Relaxed surfaces of CaAl2O4 (Pna21)

Miller indices refer to the conventional cell with roughly a = 10.0 Å, b = 7.7 Å, c = 8.9 Å. A slab's termination, or an adsorbate's site, needn't be the most stable one. Unless it was free, the lattice is the bulk crystal's, which may come from another functional.

A (110) slab (32 Al, 16 Ca and 64 O atoms), relaxed in r2SCAN:
112
Lattice="8.9161 0 0 0 12.6494 0 0 0 27.1649" pbc="T T F"
O 0.444 10.98 7.718
O 0.216 5.201 7.753
Ca 0.976 2.9 7.992
O 0.188 0.799 8.107
O 6.379 0.124 8.399
O 2.853 4.517 8.373
Al 7.941 11.977 8.397
Ca 0.057 8.935 8.524
Al 1.41 12.237 8.544
Al 1.706 5.759 8.559
O 3.049 0.086 8.822
O 1.909 7.485 8.752
O 4.729 8.334 9.085
Al 8.149 5.484 9.176
Ca 4.833 10.867 9.168
O 7.597 7.148 9.348
O 7.257 10.489 9.29
Ca 4.671 4.295 9.602
O 7.197 4.14 9.677
Al 3.137 8.209 9.809
Al 6.015 0.93 9.901
O 4.691 2.102 10.009
Al 6.014 7.638 10.034
Al 3.154 1.268 10.139
O 1.762 2.426 10.08
O 2.818 9.927 10.071
O 0.811 5.361 10.204
O 0.78 11.92 10.192
O 5.403 6.134 10.691
O 7.334 1.587 10.837
O 0.192 9.325 10.896
O 5.391 12.247 10.888
Al 1.491 3.9 11.027
Al 7.477 10.055 11
Al 1.478 10.533 10.999
Al 7.408 3.279 11.203
O 6.249 8.838 11.321
O 2.892 7.458 11.434
Ca 0.416 0.93 11.623
O 3.029 4.378 11.732
Ca 0.424 7.245 11.67
O 2.959 0.81 11.839
O 0.087 3.446 12.02
O 6.148 3.88 12.279
Al 5.966 5.632 12.262
O 7.489 11.163 12.379
Al 3.099 6.004 12.452
Al 5.971 12.035 12.516
O 7.488 6.365 12.712
O 1.806 10.999 12.651
Ca 4.406 2.512 12.971
Ca 4.547 8.841 13.004
Al 3.087 12.131 13
O 4.638 6.187 13.291
O 4.582 11.204 13.27
O 1.657 6.108 13.51
O 6.115 0.759 13.655
O 0.18 0.68 13.874
O 0.124 8.313 13.895
Ca 8.864 4.355 14.194
Al 7.545 7.386 14.165
Ca 0.089 10.676 14.161
O 3.03 0.502 14.453
O 6.264 8.518 14.514
Al 1.513 7.481 14.649
Al 7.557 0.863 14.713
O 3.031 8.353 14.786
Al 1.508 1.235 14.903
O 1.69 2.987 14.886
O 4.545 3.422 15.145
O 7.417 6.057 15.326
O 7.487 2.489 15.433
Ca 4.874 5.937 15.541
Ca 4.882 12.272 15.495
O 7.35 12.058 15.731
O 1.791 10.678 15.843
Al 2.95 3.588 15.961
Al 5.949 2.967 16.138
Al 5.936 8.984 16.166
Al 3.019 9.461 16.165
O 2.876 5.28 16.328
O 0.933 7.27 16.277
O 4.65 10.192 16.269
O 0.945 0.733 16.474
O 5.269 1.506 16.961
Al 7.612 5.599 17.026
O 5.238 7.596 16.973
O 6.22 4.441 17.085
O 7.276 9.59 17.094
Al 1.556 11.878 17.13
O 0.232 4.766 17.156
Al 1.557 5.937 17.264
Al 7.595 11.308 17.356
O 2.739 2.727 17.487
Ca 0.213 2.572 17.563
O 3.139 12.368 17.817
O 2.799 9.027 17.875
Al 3.691 1.383 17.989
Ca 0.375 8.649 17.997
O 0.271 11.182 18.08
O 7.507 6.782 18.343
O 6.367 12.031 18.413
Al 6.164 1.108 18.605
Al 5.868 7.279 18.62
Ca 4.515 10.581 18.641
O 7.311 2.35 18.792
O 1.921 6.743 18.766
Al 3.483 7.54 18.767
O 4.646 6.069 19.057
Ca 5.434 3.967 19.173
O 4.674 1.666 19.412
O 4.902 8.536 19.446

A (110) slab (32 Al, 16 Ca and 64 O atoms), relaxed in r2SCAN with the first 38 atoms held:
112
Lattice="8.9161 0 0 0 12.6494 0 0 0 26.9088" pbc="T T F"
O 2.911 7.34 11.548
Ca 0.396 7.177 11.617
Ca 0.396 0.813 11.669
O 2.911 0.791 11.845
O 3.062 4.216 11.91
O 0.119 3.373 12.118
O 6.209 3.882 12.183
Al 5.986 5.619 12.275
O 7.52 11.184 12.397
Al 3.081 5.877 12.543
Al 5.983 12.033 12.564
O 7.476 6.405 12.724
O 1.751 11.012 12.793
Ca 4.455 2.551 12.925
Ca 4.455 8.858 12.949
Al 3.073 12.137 13.034
O 4.651 6.116 13.312
O 4.577 11.213 13.265
O 6.131 0.819 13.597
O 1.673 6.048 13.627
O 0.193 0.751 13.912
O 0.119 8.304 13.959
Al 7.531 7.38 14.19
Ca 8.913 4.316 14.299
Ca 8.913 10.659 14.275
O 6.209 8.504 14.431
O 3.018 0.462 14.5
Al 7.539 0.99 14.681
Al 1.525 7.483 14.66
O 3.062 8.333 14.827
Al 1.528 1.248 14.949
O 1.751 2.985 15.041
O 4.577 3.494 15.106
O 7.52 2.651 15.314
O 7.369 6.077 15.379
Ca 4.854 6.054 15.555
Ca 4.854 12.34 15.607
O 7.369 12.177 15.676
O 6.093 5.086 7.843
O 0.155 5.421 7.768
O 0.392 10.987 7.761
O 0.08 0.777 8.249
Ca 0.518 3.022 8.234
O 6.295 0.089 8.436
Al 7.862 11.958 8.407
O 2.651 4.53 8.474
Ca 8.905 8.902 8.512
Al 7.565 5.558 8.624
Al 1.348 12.241 8.608
Al 1.529 5.815 8.769
O 3.012 0.023 8.877
O 1.819 7.553 8.949
O 4.664 8.348 9.162
Ca 4.784 10.862 9.243
Ca 4.664 4.336 9.314
O 7.531 7.215 9.326
O 7.23 10.484 9.343
O 7.643 4.07 9.632
Al 5.987 0.935 9.932
O 4.665 2.111 10.031
Al 3.118 8.176 9.954
Al 3.124 1.271 10.131
O 1.713 2.38 10.114
Al 5.972 7.633 10.055
O 0.825 11.84 10.27
O 1.042 5.362 10.444
O 2.938 9.868 10.447
O 5.425 6.097 10.705
O 7.341 1.57 10.848
O 0.176 9.3 10.991
Al 7.467 10.031 11.03
O 5.391 12.259 10.952
Al 1.536 3.829 11.109
Al 1.474 10.484 11.125
Al 7.512 3.27 11.181
O 6.218 8.835 11.381
Al 3.049 3.606 15.974
Al 5.984 3.053 16.098
Al 5.904 9.05 16.071
O 1.699 10.562 16.074
Al 3.014 9.436 16.198
O 4.608 10.228 16.299
O 1.084 7.326 16.358
O 1.038 0.751 16.544
O 3.031 5.262 16.547
O 7.283 9.696 16.924
O 5.319 1.593 16.957
Al 7.588 5.565 17.043
O 0.231 4.77 17.087
O 6.136 4.48 17.198
O 5.159 7.745 17.154
Al 1.54 11.9 17.227
Al 1.549 5.904 17.257
Al 7.565 11.433 17.301
Ca 0.37 2.59 17.568
O 2.911 2.856 17.615
Ca 0.321 8.837 17.857
O 3.164 12.405 17.887
Al 3.781 1.411 18.021
O 2.922 9.023 18.011
O 0.191 11.255 18.136
O 7.656 6.87 18.234
O 6.263 12.084 18.323
Al 3.539 7.435 18.482
Al 6.25 1.201 18.614
Ca 4.532 10.703 18.604
Al 6.136 7.514 18.688
O 7.668 2.054 18.763
Ca 4.481 4.288 18.849
O 2.153 6.459 18.778
O 4.763 1.796 19.411
O 4.818 6.562 19.368

A (110) slab (32 Al, 16 Ca and 64 O atoms), relaxed in r2SCAN with the first 38 atoms held:
112
Lattice="8.9161 0 0 0 12.6494 0 0 0 26.9088" pbc="T T F"
O 2.911 7.34 11.548
Ca 0.396 7.177 11.617
Ca 0.396 0.813 11.669
O 2.911 0.791 11.845
O 3.062 4.216 11.91
O 0.119 3.373 12.118
O 6.209 3.882 12.183
Al 5.986 5.619 12.275
O 7.52 11.184 12.397
Al 3.081 5.877 12.543
Al 5.983 12.033 12.564
O 7.476 6.405 12.724
O 1.751 11.012 12.793
Ca 4.455 2.551 12.925
Ca 4.455 8.858 12.949
Al 3.073 12.137 13.034
O 4.651 6.116 13.312
O 4.577 11.213 13.265
O 6.131 0.819 13.597
O 1.673 6.048 13.627
O 0.193 0.751 13.912
O 0.119 8.304 13.959
Al 7.531 7.38 14.19
Ca 8.913 4.316 14.299
Ca 8.913 10.659 14.275
O 6.209 8.504 14.431
O 3.018 0.462 14.5
Al 7.539 0.99 14.681
Al 1.525 7.483 14.66
O 3.062 8.333 14.827
Al 1.528 1.248 14.949
O 1.751 2.985 15.041
O 4.577 3.494 15.106
O 7.52 2.651 15.314
O 7.369 6.077 15.379
Ca 4.854 6.054 15.555
Ca 4.854 12.34 15.607
O 7.369 12.177 15.676
O 6.064 5.195 7.837
O 0.148 5.415 7.776
O 0.392 10.988 7.76
O 0.083 0.774 8.245
Ca 0.518 3.031 8.24
O 6.299 0.089 8.438
Al 7.863 11.955 8.415
O 2.64 4.519 8.47
Ca 8.907 8.896 8.517
Al 7.558 5.558 8.634
Al 1.352 12.239 8.611
Al 1.526 5.811 8.773
O 3.014 0.023 8.879
O 1.824 7.549 8.946
O 4.667 8.35 9.164
Ca 4.785 10.86 9.247
Ca 4.672 4.343 9.298
O 7.231 10.481 9.344
O 7.546 7.214 9.352
O 7.62 4.055 9.62
Al 5.988 0.937 9.933
O 4.666 2.114 10.025
Al 3.12 8.174 9.954
Al 3.126 1.274 10.132
O 1.711 2.378 10.117
Al 5.974 7.632 10.057
O 0.821 11.838 10.268
O 1.044 5.363 10.446
O 2.934 9.868 10.441
O 5.422 6.097 10.705
O 7.343 1.567 10.849
O 0.176 9.3 10.992
Al 7.466 10.029 11.033
O 5.39 12.26 10.952
Al 1.536 3.83 11.111
Al 1.473 10.484 11.125
Al 7.511 3.271 11.176
O 6.215 8.837 11.382
Al 3.049 3.606 15.974
Al 5.984 3.053 16.098
Al 5.904 9.049 16.071
O 1.701 10.565 16.07
Al 3.014 9.438 16.196
O 4.609 10.229 16.298
O 1.082 7.325 16.357
O 1.038 0.751 16.544
O 3.031 5.262 16.549
O 7.283 9.695 16.925
O 5.32 1.593 16.957
Al 7.587 5.565 17.043
O 0.23 4.769 17.088
O 6.136 4.48 17.198
O 5.157 7.745 17.154
Al 1.541 11.9 17.226
Al 1.547 5.905 17.257
Al 7.566 11.432 17.3
Ca 0.371 2.589 17.57
O 2.913 2.856 17.615
Ca 0.321 8.833 17.859
O 3.165 12.405 17.886
Al 3.782 1.41 18.021
O 2.922 9.025 18.008
O 0.193 11.253 18.135
O 7.653 6.87 18.234
O 6.265 12.083 18.324
Al 3.538 7.436 18.478
Al 6.251 1.2 18.613
Ca 4.534 10.701 18.603
Al 6.133 7.514 18.691
O 7.669 2.054 18.765
O 2.146 6.467 18.776
Ca 4.484 4.286 18.85
O 4.764 1.795 19.411
O 4.814 6.56 19.365

A (010) slab (32 Al, 16 Ca and 64 O atoms), relaxed in r2SCAN:
112
Lattice="8.9161 0 0 0 10.0856 0 0 0 30.3546" pbc="T T F"
Ca 8.766 1.22 7.857
O 7.008 9.794 7.891
O 1.79 0.182 7.956
Ca 4.749 3.761 7.99
O 6.766 2.339 8.398
O 4.311 1.601 8.518
Al 5.893 0.843 8.703
O 0.222 3.556 8.664
O 6.384 4.874 8.907
Al 2.829 0.984 9.183
Al 1.554 8.979 9.204
Al 7.532 3.622 9.341
O 3.1 4.7 9.283
O 1.623 7.254 9.25
O 4.614 7.157 9.4
Al 7.324 9.012 9.485
Al 1.59 3.84 9.731
Al 3.092 6.453 9.839
Al 6.009 6.273 9.894
O 0.021 9.628 9.87
O 7.368 7.358 10.008
O 2.003 2.189 10.123
O 2.858 9.643 10.181
O 6.095 10.065 10.229
O 7.375 3.175 11.059
O 1.011 4.685 11.155
Ca 0.365 6.862 11.238
Ca 4.878 3.305 11.444
O 5.633 5.492 11.439
Ca 4.499 8.958 11.449
Ca 0.135 1.22 11.536
O 2.947 6.783 11.573
O 4.588 1.074 12.525
Al 7.581 3.795 12.741
O 3.072 3.331 12.781
Al 1.544 4.191 12.757
O 6.176 8.028 12.936
O 1.754 0.645 12.975
Al 6.033 6.264 12.951
O 0.256 8.263 13.021
O 0.219 3.12 13.249
O 7.574 0.46 13.251
Al 3.126 1.646 13.335
O 7.583 5.483 13.297
Al 3.091 6.597 13.292
O 6.172 3.016 13.518
Al 6.022 1.237 13.555
Al 7.61 8.807 13.641
Al 1.581 9.17 13.743
O 1.754 5.58 13.81
O 3.077 8.279 13.84
O 4.624 6.011 14
O 5.491 0.471 15.02
Ca 0.45 1.749 15.101
O 3.015 1.944 15.073
Ca 4.437 3.993 15.167
Ca 8.895 6.092 15.187
O 7.473 8.142 15.282
Ca 4.908 8.336 15.254
O 1.033 9.615 15.334
O 0.166 4.074 16.354
O 7.535 1.807 16.514
O 6.212 4.505 16.545
Al 6.039 0.915 16.611
Al 3.152 1.279 16.714
O 1.714 7.07 16.837
Al 1.564 8.848 16.8
Al 7.584 8.439 17.02
Al 7.549 3.488 17.062
O 3.125 4.603 17.057
O 4.677 6.966 17.105
O 3.116 9.626 17.103
O 4.714 1.823 17.334
O 1.718 2.058 17.418
Al 1.575 3.822 17.404
O 6.212 9.441 17.38
Al 6.002 5.895 17.598
Al 3.123 6.291 17.614
O 7.53 6.754 17.574
O 0.13 9.012 17.83
O 7.405 3.303 18.781
Ca 4.593 8.866 18.818
Ca 0.041 1.128 18.906
O 1.175 4.593 18.916
Ca 0.42 6.781 18.91
Ca 4.823 3.224 19.117
O 5.469 5.4 19.199
O 2.917 6.91 19.296
O 1.637 0.021 20.125
O 7.316 0.443 20.173
O 6.461 7.896 20.231
O 2.91 2.727 20.347
O 4.479 0.458 20.485
Al 7.55 3.633 20.515
Al 1.551 3.812 20.46
Al 6.048 6.245 20.623
Al 2.866 1.074 20.87
O 0.156 2.929 20.955
Al 3.074 6.464 21.014
O 6.081 2.832 21.105
O 7.558 5.385 21.072
Al 6.012 1.106 21.151
Al 7.287 9.101 21.171
O 1.926 5.211 21.448
O 4.68 6.529 21.69
Al 1.435 9.243 21.651
O 8.769 8.485 21.837
O 2.308 7.746 21.957
Ca 0.291 6.325 22.365
O 6.248 9.904 22.398
O 2.55 0.291 22.464
Ca 4.308 8.866 22.498

A (100) slab (32 Al, 16 Ca and 64 O atoms), relaxed in r2SCAN with the first 70 atoms held:
112
Lattice="7.6346 0 0 0 8.9161 0 0 0 36.0463" pbc="T T F"
Al 5.307 3.081 11.762
Al 1.896 3.073 12.007
Ca 3.785 0.396 12.24
O 3.631 2.911 12.328
O 5.133 7.476 12.292
O 5.776 4.651 12.416
O 6.068 1.673 12.553
O 2.251 6.131 13.408
O 1.959 0.193 13.544
O 7.449 7.369 13.633
O 1.316 3.018 13.669
Ca 7.602 4.854 13.721
Al 5.713 7.531 13.954
Al 1.49 7.539 14.199
Al 6.026 1.525 14.32
Ca 3.832 4.455 14.384
O 4.972 0.119 14.552
Al 1.432 1.528 14.566
O 5.227 6.209 14.997
O 7.493 1.028 15.109
O 5.646 3.062 15.099
O 0.142 5.486 15.895
O 1.988 7.52 15.905
O 2.407 1.751 16.007
Al 6.202 5.986 16.437
O 2.663 4.577 16.452
Ca 3.803 8.913 16.62
Al 1.608 5.983 16.683
Al 6.145 3.081 16.804
Al 1.921 3.073 17.05
Ca 0.033 0.396 17.282
O 6.319 7.476 17.335
O 0.186 2.911 17.371
O 5.676 4.651 17.459
O 5.384 1.673 17.596
O 1.566 6.131 18.451
O 1.858 0.193 18.587
O 2.502 3.018 18.712
O 4.003 7.369 18.676
Ca 3.85 4.854 18.764
Al 5.738 7.531 18.997
Al 2.327 7.539 19.242
Al 5.425 1.525 19.363
Ca 7.62 4.455 19.426
O 6.48 0.119 19.595
Al 2.385 1.528 19.609
O 6.224 6.209 20.039
O 5.806 3.062 20.141
O 3.959 1.028 20.152
O 3.676 5.486 20.938
O 1.829 7.52 20.948
O 1.41 1.751 21.05
O 1.155 4.577 21.495
Al 5.249 5.986 21.48
Al 2.209 5.983 21.726
Ca 0.015 8.913 21.663
Al 5.307 3.081 21.847
Al 1.896 3.073 22.093
Ca 3.785 0.396 22.325
O 3.631 2.911 22.413
O 5.133 7.476 22.378
O 5.776 4.651 22.502
O 6.068 1.673 22.638
O 2.251 6.131 23.494
O 1.959 0.193 23.63
O 7.449 7.369 23.719
O 1.316 3.018 23.754
Ca 7.602 4.854 23.807
Al 5.713 7.531 24.039
Al 1.49 7.539 24.285
O 3.646 7.054 8.403
O 3.642 2.379 8.528
O 1.354 3.674 8.538
O 1.499 0.412 8.634
Ca 3.334 4.704 8.694
O 6.128 0.226 8.852
Al 1.935 2.068 8.977
Al 5.121 7.731 9.139
Al 4.943 1.487 9.229
Al 2.535 8.136 9.292
Ca 7.378 4.44 9.716
O 5.996 6.375 9.879
O 3.989 0.077 10.025
O 5.75 2.828 10.088
O 1.666 7.415 10.673
O 1.512 1.926 10.764
Ca 0.023 0.198 10.865
O 3.603 5.432 10.87
Al 5.161 5.994 11.416
O 1.086 4.603 11.508
Al 2.14 6.013 11.64
Al 5.957 1.555 24.406
O 4.904 0.145 24.538
Al 1.343 1.536 24.631
O 7.421 0.974 25.176
Ca 3.84 4.656 25.181
O 5.329 6.384 25.283
O 5.483 2.957 25.373
O 0.172 4.535 26.022
O 1.933 7.286 25.958
O 2.179 1.917 26.167
Ca 3.561 8.898 26.331
Al 6.352 3.678 26.754
Al 1.126 5.945 26.818
Al 1.304 3.272 26.907
Al 5.752 6.526 27.07
O 2.311 4.684 27.194
Ca 7.151 0.246 27.352
O 5.316 4.87 27.412
O 7.459 6.837 27.518
O 5.171 8.132 27.508
O 7.464 2.596 27.643
